Relaxed crystal structures

RbPdPS4 (I4/mcm), relaxed in r2SCAN+rVV10:
{"group": "I4/mcm", "cell": {"a": 8.073, "c": 12.316}, "sites": [["Rb", "4a", 0, 0, 0.25], ["Pd", "4d", 0, 0.5, 0], ["P", "4b", 0, 0.5, 0.25], ["S", "16l", 0.1363, 0.6363, 0.1413]]}

PdP4S4 (P42/n), relaxed in r2SCAN+rVV10:
{"group": "P4_2/n", "origin": 1, "cell": {"a": 8.06, "c": 5.635}, "sites": [["Pd", "2a", 0, 0, 0], ["P", "8g", 0.1491, 0.144, 0.2808], ["S", "8g", 0.2998, 0.0338, 0.5447]]}

PdP4S6 (F-43m), relaxed in r2SCAN+rVV10:
{"group": "F-43m", "cell": {"a": 10.276}, "sites": [["Pd", "4a", 0, 0, 0], ["P", "16e", 0.1286, 0.1286, 0.1286], ["S", "24g", 0.0149, 0.25, 0.25]]}

PdP4S5 (P42/mnm), relaxed in r2SCAN+rVV10:
{"group": "P4_2/mnm", "cell": {"a": 11.642, "c": 7.298}, "sites": [["Pd", "4f", 0.1424, 0.1424, 0], ["P", "8i", 0.1907, 0.9504, 0], ["P", "8j", 0.2234, 0.2234, 0.255], ["S", "16k", 0.2908, 0.904, 0.2311], ["S", "4g", 0.3465, 0.6535, 0]]}

PdP4S3 (I-43m), relaxed in r2SCAN+rVV10:
{"group": "I-43m", "cell": {"a": 12.661}, "sites": [["Pd", "8c", 0.1345, 0.1345, 0.1345], ["P", "24g", 0.8324, 0.8324, 0.9578], ["P", "8c", 0.7381, 0.7381, 0.7381], ["S", "24g", 0.7219, 0.7219, 0.9036]]}

PdP4S5 (Pbca), relaxed in r2SCAN+rVV10:
{"group": "Pbca", "cell": {"a": 13.719, "b": 12.349, "c": 11.735}, "sites": [["Pd", "8c", 0.1089, 0.4217, 0.6349], ["P", "8c", 0.1291, 0.4088, 0.4398], ["P", "8c", 0.0273, 0.4864, 0.3036], ["P", "8c", 0.2588, 0.4921, 0.2141], ["P", "8c", 0.1147, 0.25, 0.2088], ["S", "8c", 0.2668, 0.4715, 0.3928], ["S", "8c", 0.1292, 0.2447, 0.3875], ["S", "8c", 0.1266, 0.5802, 0.2069], ["S", "8c", 0.992, 0.3526, 0.1974], ["S", "8c", 0.2365, 0.3365, 0.1422]]}

PdP4S5 (P42/mnm), relaxed in r2SCAN:
{"group": "P4_2/mnm", "cell": {"a": 11.751, "c": 7.328}, "sites": [["Pd", "4f", 0.1443, 0.1443, 0], ["P", "8i", 0.189, 0.9517, 0], ["P", "8j", 0.2255, 0.2255, 0.2551], ["S", "16k", 0.2877, 0.9048, 0.23], ["S", "4g", 0.3433, 0.6567, 0]]}

PdP4S5 (P21/m), relaxed in r2SCAN+rVV10:
{"group": "P2_1/m", "cell": {"a": 6.667, "b": 7.365, "c": 9.817, "beta": 107.21}, "sites": [["Pd", "2e", -0.0089, 0.25, -0.0046], ["P", "4f", 0.1731, 0.488, 0.13], ["P", "2e", 0.6168, 0.25, 0.3218], ["P", "2e", 0.1547, 0.25, 0.4356], ["S", "4f", 0.5033, 0.4833, 0.1942], ["S", "4f", 0.0598, 0.4882, 0.3094], ["S", "2e", 0.4864, 0.25, 0.4919]]}

PdP4S5 (Cm), relaxed in r2SCAN+rVV10:
{"group": "Cm", "cell": {"a": 11.573, "b": 7.392, "c": 6.248, "beta": 117.56}, "sites": [["Pd", "2a", 0, 0, 0], ["P", "2a", 0.1772, 0, 0.3791], ["P", "2a", 0.1068, 0, 0.6773], ["P", "4b", 0.382, 0.2436, 0.8525], ["S", "4b", 0.3052, 0.2261, 0.4752], ["S", "4b", 0.2044, 0.2338, 0.8733], ["S", "2a", 0.4837, 0, 1.0108]]}
